Relaxed point defects in In2AsTe (P-3m1)

Each is one defect in a periodic cell, named by the atoms that it adds and removes. Nearby atoms may have rearranged, and its site needn't be the most stable one. Unless it was free, the lattice is the bulk crystal's, which may come from another functional.

One interstitial Te atom (As14In28Te15, charge -4), loosely relaxed in r2SCAN+rVV10:
57
Lattice="8.6273 7.4715 0 -2.1568 11.2072 0 0 0 15.964" pbc="T T T"
In 2.167 3.73 1.329
In 0.026 7.409 1.339
In 4.235 7.464 1.318
In 6.547 11.353 1.343
In 2.229 11.04 1.364
In 4.12 14.92 1.367
In 6.429 18.574 1.443
As 0.013 2.682 2.312
As 6.219 6.124 2.342
As 2.151 6.187 2.338
As 4.469 9.959 2.293
As 2.073 13.559 2.334
As 6.394 13.818 2.306
As 0.192 9.791 2.385
Te -2.141 11.128 4.228
In 2.18 6.285 4.931
In 4.429 10.007 4.89
In 2.134 13.732 4.932
In 6.471 13.792 4.899
In 0.093 2.576 5.058
In 6.354 6.272 5.158
In 0.097 9.923 5.22
Te 4.325 12.509 6.227
Te 0.008 5.128 6.332
Te 4.209 4.959 6.431
Te 2.384 8.723 6.388
Te 6.365 9.014 6.644
Te 6.481 15.956 6.641
Te 0.227 12.668 6.661
Te 0.002 2.432 9.571
Te 2.128 6.168 9.588
Te 6.43 6.184 9.568
Te -0.075 9.915 9.574
Te 4.233 9.96 9.567
Te 6.438 13.612 9.631
Te 2.203 13.673 9.592
In 2.111 8.691 10.933
In 6.424 8.709 10.938
In -0.014 4.906 10.971
In 4.305 4.948 10.969
In 0.029 12.421 10.964
In 4.293 12.403 11.024
In 6.421 16.138 10.983
As 0.02 4.969 13.546
As 4.33 5.044 13.542
As 6.473 8.732 13.543
As 2.109 8.755 13.513
As 0.023 12.473 13.561
As 4.334 12.482 13.585
As 6.467 16.214 13.579
In 2.215 3.768 14.516
In 0.011 7.454 14.522
In 4.271 7.552 14.501
In 6.486 11.216 14.536
In 0.019 0.047 14.571
In 2.192 11.236 14.551
In 4.313 14.975 14.553

One interstitial Te atom (As14In28Te15, charge -1, atomic moments summing to 0.6 μB), loosely relaxed in r2SCAN+rVV10:
57
Lattice="8.6273 7.4715 0 -2.1568 11.2072 0 0 0 15.964" pbc="T T T"
In 8.55 7.681 1.226
In 2.289 11.394 1.241
In 2.178 3.756 1.396
In 4.319 7.523 1.409
In 6.43 11.269 1.431
In 4.321 15.065 1.369
In 0 7.417 1.478
As 0.027 10.095 1.821
As 6.542 6.336 2.317
As -0.014 2.604 2.38
As 2.211 6.23 2.397
As 4.276 10.002 2.367
As 2.223 13.8 2.373
As 6.405 13.752 2.401
Te 0.047 11.359 4.206
In 0.04 8.655 4.651
In 6.611 6.301 4.9
In 4.247 9.907 4.949
In 0.12 2.452 5.003
In 2.265 6.103 4.997
In 2.062 13.595 4.994
In 6.328 13.672 4.998
Te 4.509 4.974 6.224
Te -0.049 5.047 6.255
Te 6.508 8.771 6.275
Te 4.228 12.359 6.339
Te 6.385 16.132 6.425
Te 2.297 8.548 6.451
Te -0.004 13.055 6.901
Te -0.023 9.975 9.624
Te 4.226 9.975 9.633
Te 6.494 13.724 9.607
Te -0.064 2.539 9.654
Te 2.126 6.208 9.686
Te 6.45 6.245 9.652
Te 2.182 13.752 9.668
In -0.014 12.488 10.949
In 4.313 5.016 11.045
In 2.104 8.711 11.036
In 6.405 8.756 10.974
In 4.351 12.484 10.969
In 6.465 16.207 11.005
In -0.039 4.998 11.061
As 6.401 8.792 13.538
As -0.003 12.512 13.521
As 4.36 12.536 13.529
As -0.021 5.023 13.63
As 4.301 5.032 13.61
As 2.128 8.767 13.615
As 6.479 16.25 13.581
In 8.587 7.572 14.421
In 2.207 11.305 14.429
In 4.332 15.008 14.54
In 2.157 3.763 14.557
In -0.015 7.504 14.606
In 4.302 7.519 14.567
In 6.45 11.249 14.584

In in place of one As atom (As13In29Te14, charge +2), relaxed in r2SCAN+rVV10:
56
Lattice="8.6273 7.4715 0 -2.1568 11.2072 0 0 0 15.964" pbc="T T T"
In -2.049 11 1.23
In 6.095 11.322 1.278
In 2.343 3.615 1.407
In 0.039 7.434 1.413
In 4.255 7.466 1.419
In 2.135 11.239 1.402
In 4.43 15.063 1.411
In -0.289 2.62 2.217
As 2.136 6.099 2.381
As 6.514 6.397 2.376
As 4.174 9.929 2.423
As 0.031 9.959 2.405
As 2.326 13.721 2.389
As 6.5 13.727 2.401
In 0.22 2.562 4.978
In 2.192 6.289 4.968
In 6.543 6.335 4.97
In 0.03 10.033 5
In 4.362 10.044 5.002
In 6.527 13.749 4.989
In 2.229 13.783 4.978
Te 4.387 5.08 6.292
Te 2.202 8.769 6.32
Te 6.587 8.829 6.291
Te 4.375 12.533 6.347
Te 6.508 16.257 6.331
Te 0.066 5.052 6.358
Te 0.142 12.501 6.398
Te 4.292 9.875 9.623
Te 2.092 13.681 9.621
Te -0.057 2.421 9.7
Te 2.121 6.134 9.705
Te 6.403 6.16 9.722
Te -0.031 9.9 9.66
Te 6.486 13.636 9.66
In 4.264 12.406 10.907
In 2.142 8.657 11.002
In -0.018 12.398 10.984
In 6.448 16.131 11.006
In -0.026 4.903 11.068
In 4.261 4.896 11.085
In 6.414 8.659 11.052
As 4.232 12.474 13.484
As 2.149 8.7 13.582
As 6.404 8.718 13.634
As 0.024 12.404 13.575
As 6.457 16.144 13.601
As 4.276 4.938 13.685
As -0.066 4.974 13.656
In 8.613 7.468 14.359
In 2.083 3.666 14.476
In 6.339 11.242 14.48
In 4.268 7.438 14.579
In 0.021 7.476 14.574
In 2.194 11.17 14.56
In 4.313 14.896 14.568

In in place of one As atom (As13In29Te14, charge +4), loosely relaxed in r2SCAN+rVV10:
56
Lattice="8.6273 7.4715 0 -2.1568 11.2072 0 0 0 15.964" pbc="T T T"
In -0.038 2.533 0.787
In 0.046 7.41 1.411
In 2.113 11.258 1.398
In 4.379 15.019 1.434
In 6.505 18.389 1.446
In 2.438 3.909 1.467
In 4.31 7.54 1.455
In 6.284 11.336 1.856
As 6.445 6.294 2.448
As 0.058 9.912 2.396
As 2.25 13.728 2.381
As 2.183 6.28 2.488
As 4.177 9.968 2.517
As 6.496 13.845 2.525
In -0.25 2.717 4.221
In -0.087 10.057 4.992
In 2.097 13.851 4.981
In 2.098 6.304 5.101
In 6.464 6.344 5.056
In 4.227 10.043 5.117
In 6.405 13.826 5.132
Te -0.294 12.709 5.891
Te -0.067 4.901 6.187
Te 6.574 8.926 6.153
Te 4.313 5.1 6.373
Te 2.047 8.818 6.387
Te 4.195 12.571 6.373
Te 6.439 16.321 6.431
Te 0.007 2.392 9.678
Te 2.171 6.104 9.701
Te -0.007 9.888 9.67
Te 4.345 9.891 9.673
Te 6.482 13.629 9.718
Te 6.427 6.122 9.777
Te 2.209 13.61 9.803
In 0.006 4.882 11.011
In 2.177 8.634 10.972
In 6.479 8.641 11.025
In 0.006 12.365 11.008
In 6.494 16.134 11.044
In 4.277 4.881 11.137
In 4.389 12.333 11.107
As 0.036 4.976 13.616
As 6.456 8.617 13.635
As 2.19 8.654 13.559
As 0.096 12.352 13.619
As 4.368 4.932 13.75
As 4.382 12.38 13.727
As 6.513 16.102 13.656
In 2.17 3.643 14.382
In -2.104 11.157 14.368
In 6.581 11.102 14.478
In 4.28 7.44 14.637
In 0.084 7.456 14.597
In 2.244 11.075 14.596
In 4.385 14.872 14.634

In in place of one As atom (As13In29Te14, charge +1, atomic moments summing to 0.6 μB), relaxed in r2SCAN+rVV10:
56
Lattice="8.6273 7.4715 0 -2.1568 11.2072 0 0 0 15.964" pbc="T T T"
In -2.018 11.045 1.218
In 6.186 11.272 1.334
In 2.352 3.584 1.372
In 0.036 7.423 1.414
In 4.255 7.444 1.422
In 2.133 11.234 1.405
In 4.435 15.083 1.414
In -0.224 2.523 2.271
As 2.128 6.068 2.378
As 6.529 6.405 2.376
As 0.037 9.935 2.4
As 4.182 9.921 2.401
As 2.334 13.718 2.39
As 6.49 13.72 2.393
In 0.155 2.644 5.016
In 2.179 6.293 4.96
In 6.541 6.361 4.965
In 4.361 10.037 4.978
In 0.022 10.06 4.987
In 2.211 13.784 4.975
In 6.531 13.765 4.977
Te 4.382 5.091 6.282
Te 2.193 8.784 6.301
Te 6.551 8.835 6.33
Te 4.371 12.533 6.323
Te 6.501 16.272 6.323
Te 0.056 5.12 6.415
Te 0.114 12.523 6.391
Te -0.023 9.892 9.646
Te 4.283 9.881 9.644
Te 6.467 13.613 9.643
Te 2.103 13.677 9.615
Te -0.051 2.42 9.693
Te 2.125 6.142 9.701
Te 6.409 6.167 9.699
In 4.259 12.406 10.943
In 2.135 8.655 11.019
In -0.011 12.391 10.981
In 6.449 16.11 10.976
In -0.027 4.906 11.06
In 4.276 4.902 11.071
In 6.419 8.658 11.054
As 4.232 12.467 13.517
As -0.064 4.968 13.644
As 2.139 8.703 13.595
As 6.417 8.717 13.632
As -0.001 12.407 13.561
As 6.454 16.122 13.555
As 4.284 4.949 13.658
In 6.452 18.63 14.383
In 2.098 3.677 14.485
In 6.35 11.238 14.521
In 4.276 7.446 14.578
In 0.005 7.468 14.572
In 2.16 11.181 14.562
In 4.312 14.908 14.569

In in place of one As atom (As13In29Te14, charge +3, atomic moments summing to 0.6 μB), relaxed in r2SCAN+rVV10:
56
Lattice="8.6273 7.4715 0 -2.1568 11.2072 0 0 0 15.964" pbc="T T T"
In 0.04 2.419 0.854
In 6.508 18.214 1.328
In 2.487 3.966 1.383
In 0.043 7.445 1.414
In 4.307 7.546 1.448
In 2.121 11.261 1.404
In 4.351 15.059 1.422
In 6.384 11.327 1.87
As 0.07 9.922 2.437
As 2.238 13.742 2.375
As 2.174 6.296 2.489
As 6.434 6.316 2.478
As 4.212 9.991 2.479
As 6.475 13.869 2.486
In -0.32 2.774 4.228
In -0.097 10.083 5.021
In 2.08 13.866 4.967
In 2.083 6.334 5.095
In 6.451 6.368 5.078
In 4.216 10.051 5.072
In 6.395 13.857 5.086
Te -0.326 12.748 5.874
Te -0.089 4.946 6.195
Te 6.544 8.953 6.181
Te 4.191 12.584 6.337
Te 4.289 5.109 6.378
Te 2.056 8.847 6.399
Te 6.428 16.325 6.443
Te 0.022 2.381 9.706
Te 2.145 6.106 9.704
Te 6.433 6.159 9.726
Te 0.014 9.909 9.674
Te 4.352 9.887 9.703
Te 6.475 13.562 9.675
Te 2.214 13.58 9.82
In 6.487 16.089 10.945
In -0.003 4.874 11.04
In 2.175 8.629 10.995
In 4.3 4.89 11.083
In 6.492 8.644 11.066
In 0.009 12.361 11.078
In 4.397 12.326 11.151
As 6.51 16.038 13.538
As 0.03 4.96 13.642
As 2.19 8.65 13.578
As 4.387 4.935 13.684
As 6.487 8.62 13.669
As 0.049 12.352 13.675
As 4.396 12.358 13.767
In 2.196 3.674 14.418
In -2.125 11.039 14.41
In 4.302 7.427 14.624
In 0.062 7.453 14.591
In 2.219 11.084 14.598
In 6.598 11.091 14.588
In 4.39 14.878 14.614

In in place of one As atom (As13In29Te14, charge -1, atomic moments summing to 0.5 μB), relaxed in r2SCAN+rVV10:
56
Lattice="8.6273 7.4715 0 -2.1568 11.2072 0 0 0 15.964" pbc="T T T"
In -2.103 11.115 1.323
In 2.279 3.711 1.371
In 0.028 7.432 1.41
In 4.296 7.522 1.413
In 2.106 11.225 1.408
In 6.386 11.261 1.429
In 4.345 15.027 1.41
In -0.043 2.467 2.345
As 2.185 6.191 2.361
As 6.465 6.299 2.364
As 0.012 9.911 2.37
As 4.245 10.004 2.364
As 2.24 13.708 2.368
As 6.464 13.758 2.365
In 2.151 6.319 4.938
In 6.485 6.385 4.942
In 0.002 10.099 4.945
In 4.352 10.051 4.939
In 2.152 13.776 4.946
In 6.517 13.798 4.941
In 0.062 2.673 5.053
Te 4.336 5.081 6.273
Te 2.175 8.823 6.275
Te 4.352 12.559 6.282
Te 6.474 16.31 6.288
Te 0.031 5.199 6.435
Te 6.462 8.821 6.38
Te 0.086 12.525 6.412
Te 6.457 6.154 9.632
Te -0.013 9.875 9.643
Te 2.116 13.642 9.627
Te 6.445 13.566 9.622
Te -0.023 2.405 9.667
Te 2.144 6.142 9.683
Te 4.281 9.874 9.661
In -0.018 4.896 11.04
In 4.326 4.907 11.027
In 2.138 8.639 11.037
In 6.448 8.635 11.036
In -0.008 12.369 11.018
In 4.262 12.386 11
In 6.458 16.067 10.959
As 6.466 16.088 13.527
As -0.03 4.925 13.612
As 4.325 4.959 13.597
As 2.142 8.682 13.608
As 6.466 8.697 13.607
As -0.034 12.404 13.588
As 4.264 12.423 13.567
In 2.167 3.7 14.528
In 6.452 18.556 14.503
In -0.001 7.417 14.562
In 4.32 7.449 14.566
In 2.135 11.177 14.562
In 6.404 11.199 14.595
In 4.319 14.895 14.561

In in place of one Te atom (As14In29Te13, charge -1), relaxed in r2SCAN+rVV10:
56
Lattice="8.6273 7.4715 0 -2.1568 11.2072 0 0 0 15.964" pbc="T T T"
In 6.465 11.241 1.342
In 2.135 3.756 1.362
In -0.038 7.524 1.401
In 4.308 7.503 1.375
In 8.606 7.519 1.355
In 2.155 11.255 1.412
In 4.282 14.977 1.42
As -0.015 2.525 2.35
As 2.139 6.258 2.327
As 4.327 9.994 2.349
As 6.469 6.274 2.372
As -0.013 10.02 2.365
As 2.128 13.736 2.403
As 6.458 13.719 2.366
In -0.006 2.567 4.916
In 2.151 6.3 4.905
In 6.483 6.317 4.948
In 4.331 10.046 4.931
In -0.012 10.054 4.944
In 6.461 13.755 4.944
In 2.129 13.777 4.983
Te 0.012 5.041 6.319
Te 4.313 5.082 6.302
Te 2.164 8.794 6.273
Te 6.497 8.812 6.342
Te 4.309 12.526 6.322
Te 6.477 16.259 6.306
Te -0.045 12.543 6.374
Te 6.362 6.014 9.633
Te 2.269 6.246 9.67
Te -0.001 9.707 9.664
Te 4.159 9.925 9.66
Te 2.214 13.538 9.67
Te 6.43 13.705 9.675
In -0.002 2.418 9.863
In 6.41 8.606 10.777
In 0.049 4.947 10.86
In -0.022 12.29 10.889
In 4.264 4.792 11.041
In 4.375 12.371 11.045
In 6.403 16.157 11.044
In 2.146 8.64 11.128
As 6.468 8.688 13.443
As 0.006 4.974 13.508
As 0.016 12.397 13.524
As 4.291 4.931 13.618
As 4.329 12.416 13.623
As 6.452 16.177 13.624
As 2.155 8.692 13.69
In 2.119 3.668 14.506
In 4.378 7.447 14.521
In 8.619 7.489 14.5
In 6.522 11.146 14.48
In -0.019 7.414 14.558
In 2.15 11.209 14.576
In 4.309 14.907 14.566

As in place of one In atom (As15In27Te14, charge -2), loosely relaxed in r2SCAN+rVV10:
56
Lattice="8.6273 7.4715 0 -2.1568 11.2072 0 0 0 15.964" pbc="T T T"
In 6.497 11.23 1.308
In 0.016 0.023 1.398
In -0.011 7.483 1.436
In 2.151 11.227 1.435
In 4.318 14.943 1.414
In 2.087 3.705 1.46
In 4.268 7.48 1.458
As 6.479 6.241 2.319
As 4.342 9.991 2.345
As 6.473 13.68 2.33
As -0.075 2.487 2.406
As 2.128 6.2 2.427
As 0.009 9.972 2.379
As 2.155 13.721 2.377
As -0.594 3.166 4.83
In 6.638 6.221 4.901
In 4.286 9.979 4.936
In 6.643 13.121 4.892
In 2.147 6.24 5.029
In -0.03 10.087 4.983
In 2.081 13.713 4.974
Te 6.545 16.001 6.125
Te 4.432 5.067 6.249
Te 6.539 8.819 6.195
Te -0.094 12.568 6.218
Te 2.146 8.769 6.275
Te 4.259 12.458 6.302
Te 0.251 5.215 6.776
Te 6.466 6.2 9.632
Te -0.007 9.945 9.64
Te 4.316 9.932 9.637
Te 2.088 13.709 9.61
Te 6.455 13.676 9.631
Te -0.033 2.437 9.681
Te 2.174 6.226 9.666
In 0.001 4.961 10.999
In 4.316 4.964 11.046
In 2.161 8.713 11.028
In 6.445 8.672 11.048
In -0.005 12.426 11.028
In 4.267 12.461 10.965
In 6.472 16.167 11.009
As 4.278 12.457 13.543
As -0.008 4.987 13.574
As 4.291 4.961 13.628
As 2.141 8.721 13.601
As 6.437 8.691 13.618
As -0.002 12.451 13.601
As 6.456 16.185 13.589
In 6.443 11.216 14.495
In 2.13 3.727 14.603
In -0.004 7.471 14.586
In 4.28 7.451 14.607
In -2.151 11.201 14.566
In 2.166 11.207 14.588
In 4.312 14.929 14.575

As in place of one In atom (As15In27Te14, charge -1, atomic moments summing to 0.5 μB), loosely relaxed in r2SCAN+rVV10:
56
Lattice="8.6273 7.4715 0 -2.1568 11.2072 0 0 0 15.964" pbc="T T T"
In -2.14 11.121 1.349
In 0 7.43 1.431
In 4.254 7.441 1.441
In 2.137 11.202 1.41
In 6.483 11.186 1.369
In 4.343 14.884 1.425
In 2.101 3.682 1.46
As -0.059 2.376 2.347
As 6.464 6.193 2.297
As 4.315 9.955 2.333
As 2.129 6.168 2.445
As 0.013 9.926 2.37
As 6.501 13.644 2.414
As 2.163 13.688 2.371
As -0.401 2.983 4.724
In 6.542 6.289 4.865
In 4.302 10.066 4.909
In 2.1 6.311 5.039
In -0.022 10.15 4.951
In 6.621 13.621 5.014
In 2.116 13.782 4.957
Te 6.57 8.866 6.129
Te -0.134 12.669 6.169
Te 6.488 16.259 6.245
Te 4.38 5.12 6.263
Te 2.16 8.868 6.271
Te 4.315 12.543 6.282
Te 0.091 5.357 6.712
Te -0.016 9.923 9.637
Te 4.318 9.9 9.645
Te 6.451 13.648 9.649
Te 2.111 13.672 9.642
Te -0.037 2.421 9.679
Te 2.178 6.168 9.684
Te 6.449 6.185 9.664
In -0.007 4.93 11.013
In 2.15 8.68 11.009
In -0.013 12.405 11.027
In 4.281 12.416 10.989
In 6.466 16.143 11.005
In 4.32 4.93 11.076
In 6.45 8.661 11.066
As -0.003 4.965 13.586
As 2.143 8.693 13.587
As 6.444 8.683 13.636
As -0.001 12.432 13.599
As 4.294 12.419 13.566
As 6.465 16.152 13.58
As 4.308 4.933 13.656
In -2.147 11.165 14.529
In 6.465 11.2 14.537
In 2.134 3.704 14.602
In 0.003 7.448 14.579
In 4.283 7.435 14.594
In 2.161 11.177 14.568
In 4.337 14.889 14.578

Te in place of one In atom (As14In27Te15, charge +1), relaxed in r2SCAN+rVV10:
56
Lattice="8.6273 7.4715 0 -2.1568 11.2072 0 0 0 15.964" pbc="T T T"
In 2.343 3.761 1.361
In 0.002 7.347 1.408
In 4.1 7.527 1.429
In 2.335 11.263 1.375
In 6.427 11.311 1.386
In 4.274 14.85 1.4
Te 8.612 7.533 1.744
As 0.226 9.888 2.235
As 0.068 2.832 2.336
As 6.224 6.166 2.26
As 4.394 9.976 2.418
As 6.443 13.749 2.445
As 2.089 6.154 2.492
As 2.19 13.66 2.474
In 6.433 6.273 4.841
In 0.043 10.02 4.819
In 0.014 2.609 4.92
In 4.321 10.037 4.991
In 2.175 13.759 5.048
In 6.47 13.756 5.022
In 2.143 6.266 5.065
Te 6.518 8.747 6.235
Te 6.486 16.327 6.212
Te 2.141 8.808 6.317
Te -0.024 12.477 6.261
Te -0.017 5.023 6.409
Te 4.367 5.06 6.36
Te 4.334 12.504 6.397
Te -0.035 2.391 9.727
Te 2.145 6.166 9.662
Te 6.493 6.17 9.727
Te -0.051 9.909 9.72
Te 4.345 9.856 9.695
Te 2.079 13.618 9.706
Te 6.473 13.714 9.712
In -0.005 4.916 11.016
In 4.309 4.926 11.018
In 2.14 8.659 11.015
In 4.311 12.39 10.961
In 6.47 8.632 11.146
In -0.041 12.373 11.123
In 6.463 16.161 11.165
As 4.318 12.436 13.529
As 0.006 4.949 13.591
As 4.326 4.98 13.589
As 2.132 8.706 13.587
As 6.427 8.708 13.745
As 0.015 12.432 13.72
As 6.462 16.151 13.764
In 2.188 3.759 14.546
In 0.048 7.408 14.589
In 4.238 7.438 14.606
In 8.621 7.466 14.579
In 2.23 11.177 14.558
In 6.464 11.247 14.567
In 4.266 14.871 14.58

Te in place of one In atom (As14In27Te15, charge -1), loosely relaxed in r2SCAN+rVV10:
56
Lattice="8.6273 7.4715 0 -2.1568 11.2072 0 0 0 15.964" pbc="T T T"
In -2.145 11.16 1.349
In 6.414 11.266 1.276
In 2.151 3.722 1.429
In -0.008 7.487 1.415
In 4.262 7.491 1.424
In 2.138 11.223 1.414
In 4.318 14.922 1.424
As -0.089 2.479 2.188
As 6.457 6.233 2.299
As 4.324 9.987 2.347
As 2.135 6.206 2.399
As 0.002 9.972 2.383
As 2.161 13.7 2.401
As 6.493 13.691 2.371
Te 8.015 10.476 4.743
In 6.516 6.209 4.87
In 4.299 10.044 4.935
In 2.181 6.302 4.988
In -0.014 10.151 4.972
In 6.622 13.603 4.971
In 2.106 13.681 4.995
Te 6.493 16.224 6.22
Te 4.376 5.031 6.26
Te 6.37 8.667 6.317
Te 2.144 8.811 6.257
Te 4.378 12.519 6.294
Te 0.09 12.491 6.425
Te 0.151 5.368 6.664
Te -0.03 9.908 9.639
Te 4.289 9.907 9.638
Te 2.095 13.699 9.615
Te 6.446 13.658 9.64
Te -0.05 2.431 9.655
Te 2.163 6.183 9.675
Te 6.437 6.177 9.651
In -0.014 4.935 11.004
In 2.132 8.681 11.016
In 6.435 8.663 11.035
In -0.02 12.407 10.995
In 4.258 12.431 10.952
In 6.451 16.148 11.013
In 4.305 4.931 11.067
As 4.254 12.45 13.525
As -0.02 4.979 13.578
As 4.287 4.958 13.644
As 2.131 8.708 13.587
As 6.432 8.7 13.604
As -0.012 12.44 13.572
As 6.439 16.17 13.589
In 6.417 11.226 14.465
In 6.466 18.665 14.52
In 2.123 3.709 14.573
In -0.013 7.466 14.568
In 4.279 7.457 14.582
In 2.147 11.193 14.566
In 4.305 14.905 14.577

Te in place of one In atom (As14In27Te15, charge -3), loosely relaxed in r2SCAN+rVV10:
56
Lattice="8.6273 7.4715 0 -2.1568 11.2072 0 0 0 15.964" pbc="T T T"
In 8.566 7.439 1.288
In 6.386 11.234 1.298
In 0.006 7.489 1.445
In 4.313 7.506 1.437
In 2.103 11.198 1.402
In 2.189 3.784 1.451
In 4.343 14.965 1.463
As -0.046 2.495 2.096
As 4.287 9.999 2.348
As 2.183 13.69 2.344
As 6.469 6.247 2.38
As 2.17 6.254 2.425
As -0.059 9.996 2.359
As 6.503 13.681 2.385
Te 7.688 9.521 4.528
In 2.171 13.708 4.945
In 2.185 6.297 5.045
In 6.673 6.701 4.97
In 4.777 9.998 4.956
In 0.075 10.166 4.967
In 6.666 13.757 4.99
Te 4.48 5.041 6.104
Te 2.301 8.909 6.108
Te 4.446 12.533 6.213
Te 6.518 16.341 6.216
Te 0.094 12.578 6.32
Te 0.105 5.215 6.488
Te 6.034 8.486 7.1
Te -0.062 2.454 9.623
Te 2.155 6.19 9.64
Te -0.063 9.915 9.623
Te 6.405 13.63 9.614
Te 2.08 13.694 9.6
Te 6.401 6.15 9.664
Te 4.203 9.975 9.68
In -0.022 4.955 10.981
In 2.082 8.679 11.023
In 6.395 8.687 10.982
In -0.05 12.426 10.984
In 4.22 12.464 11.016
In 6.417 16.115 10.995
In 4.279 4.919 11.074
As -0.023 4.985 13.562
As 4.289 4.96 13.642
As 2.125 8.701 13.593
As 6.427 8.71 13.557
As -0.033 12.459 13.561
As 4.245 12.473 13.579
As 6.456 16.148 13.565
In 6.422 11.226 14.484
In 6.449 18.639 14.481
In 2.122 3.732 14.602
In -0.011 7.457 14.6
In 4.293 7.464 14.594
In 2.114 11.195 14.565
In 4.314 14.937 14.62

Te in place of one In atom (As14In27Te15, charge -2, atomic moments summing to 0.6 μB), loosely relaxed in r2SCAN+rVV10:
56
Lattice="8.6273 7.4715 0 -2.1568 11.2072 0 0 0 15.964" pbc="T T T"
In 6.466 11.247 1.333
In 6.458 18.634 1.267
In 2.26 3.841 1.394
In 0.019 7.48 1.433
In 4.335 7.509 1.444
In 2.183 11.185 1.443
In 4.378 14.98 1.448
As 0.068 2.491 2.038
As -0.014 9.988 2.342
As 2.213 13.704 2.316
As 2.186 6.276 2.438
As 6.502 6.264 2.374
As 4.384 9.988 2.417
As 6.521 13.693 2.405
Te 7.899 9.483 4.481
In 0.007 10.139 4.937
In 2.13 13.783 4.899
In 6.633 6.639 4.964
In 4.582 10.015 5.04
In 6.615 13.754 5.005
In 2.12 6.309 5.051
Te 4.415 5.074 6.144
Te 2.191 8.912 6.193
Te 4.346 12.581 6.242
Te -0.099 12.66 6.162
Te 6.487 16.335 6.245
Te 0.051 5.226 6.512
Te 6.06 8.576 6.964
Te 2.133 6.19 9.637
Te 6.4 6.166 9.636
Te -0.057 9.931 9.641
Te 6.39 13.613 9.608
Te 2.066 13.673 9.633
Te -0.048 2.428 9.669
Te 4.203 9.965 9.701
In 4.269 4.939 11.044
In -0.04 4.952 10.979
In 2.078 8.671 11.034
In 6.391 8.676 11.003
In 4.224 12.455 11.034
In 6.409 16.109 10.959
In -0.042 12.409 11.051
As 6.458 16.125 13.529
As -0.025 4.965 13.558
As 4.31 4.96 13.614
As 2.123 8.681 13.605
As 6.433 8.691 13.574
As -0.012 12.436 13.624
As 4.263 12.454 13.599
In 6.438 11.199 14.505
In 6.448 18.598 14.466
In 2.142 3.741 14.562
In -0.022 7.434 14.587
In 4.293 7.453 14.595
In 2.153 11.161 14.594
In 4.324 14.932 14.601

Te in place of one As atom (As31In64Te33, charge +1), relaxed in r2SCAN+rVV10:
128
Lattice="0 0 15.964 17.2547 0 0 8.6273 14.943 0" pbc="T T T"
In 2.359 3.856 1.329
In 14.898 3.855 1.326
In 8.629 14.72 1.325
In 4.33 0.002 1.396
In 8.631 0 1.411
In 10.759 3.748 1.401
In 6.504 3.751 1.404
In 4.338 7.5 1.403
In 8.632 7.48 1.409
In 12.925 7.499 1.401
In 17.256 7.486 1.395
In 6.465 11.188 1.403
In 10.797 11.19 1.404
In 15.106 11.216 1.408
In 19.409 11.214 1.409
In 21.558 14.94 1.394
As 4.359 2.489 2.376
As 8.63 2.491 2.373
As 12.899 2.483 2.375
Te 17.254 2.502 2.406
As 6.474 6.237 2.369
As 10.785 6.234 2.367
As 15.085 6.274 2.376
As 19.424 6.277 2.375
As 8.63 9.971 2.368
As 12.949 9.974 2.37
As 17.255 9.968 2.368
As 21.564 9.975 2.372
As 10.818 13.681 2.375
As 15.101 13.704 2.369
As 19.411 13.702 2.369
As 23.695 13.678 2.375
In 4.342 2.512 4.948
In 8.631 2.494 4.946
In 12.915 2.51 4.946
In 6.486 6.237 4.941
In 10.775 6.234 4.94
In 15.071 6.237 4.948
In 19.441 6.236 4.945
In 8.633 9.949 4.94
In 12.943 9.961 4.943
In 17.259 9.957 4.938
In 21.575 9.959 4.944
In 10.782 13.67 4.947
In 15.101 13.698 4.94
In 19.416 13.697 4.94
In 23.729 13.666 4.946
In 17.256 2.487 5.201
Te 2.22 1.216 6.344
Te 6.477 1.244 6.31
Te 10.78 1.24 6.312
Te 15.037 1.214 6.34
Te 4.323 4.989 6.317
Te 8.629 4.982 6.312
Te 12.934 4.988 6.318
Te 17.255 5.046 6.341
Te 6.475 8.722 6.313
Te 10.79 8.719 6.311
Te 15.1 8.722 6.31
Te 19.415 8.721 6.31
Te 8.629 12.447 6.315
Te 21.566 12.448 6.312
Te 12.946 12.453 6.308
Te 17.258 12.45 6.299
Te 4.313 2.488 9.682
Te 8.622 2.489 9.674
Te 12.934 2.487 9.676
Te 17.25 2.488 9.683
Te 6.473 6.23 9.668
Te 10.774 6.23 9.666
Te 15.096 6.225 9.678
Te 19.408 6.226 9.684
Te 8.624 9.959 9.667
Te 12.936 9.959 9.675
Te 17.251 9.958 9.671
Te 21.565 9.959 9.675
Te 10.782 13.698 9.679
Te 15.093 13.695 9.672
Te 19.406 13.696 9.669
Te 23.719 13.697 9.678
In 2.157 1.244 11.037
In 6.471 1.239 11.039
In 10.774 1.24 11.035
In 15.088 1.244 11.034
In 4.323 4.987 11.029
In 8.624 4.98 11.037
In 12.926 4.986 11.023
In 17.251 4.984 11.037
In 6.468 8.719 11.038
In 10.778 8.717 11.038
In 15.094 8.721 11.037
In 19.407 8.723 11.04
In 8.623 12.443 11.027
In 12.94 12.449 11.038
In 17.25 12.45 11.033
In 21.558 12.45 11.035
As 2.167 1.233 13.616
As 6.475 1.236 13.613
As 10.777 1.236 13.61
As 15.085 1.232 13.613
As 4.331 4.982 13.601
As 8.626 4.976 13.609
As 12.923 4.981 13.595
As 17.255 4.979 13.616
As 6.475 8.709 13.609
As 10.78 8.709 13.61
As 15.094 8.709 13.611
As 19.414 8.709 13.614
As 8.626 12.431 13.599
As 12.942 12.438 13.612
As 17.254 12.442 13.607
As 21.565 12.438 13.61
In 2.167 3.735 14.505
In 15.084 3.734 14.502
In 8.624 14.931 14.501
In 6.475 3.727 14.566
In 10.775 3.727 14.563
In 4.317 7.471 14.565
In 8.625 7.465 14.569
In 12.935 7.469 14.563
In 17.251 7.478 14.559
In 6.465 11.199 14.565
In 10.784 11.198 14.566
In 15.1 11.2 14.57
In 19.405 11.201 14.571
In 12.954 14.926 14.56
In 17.252 14.928 14.573
In 21.548 14.926 14.557
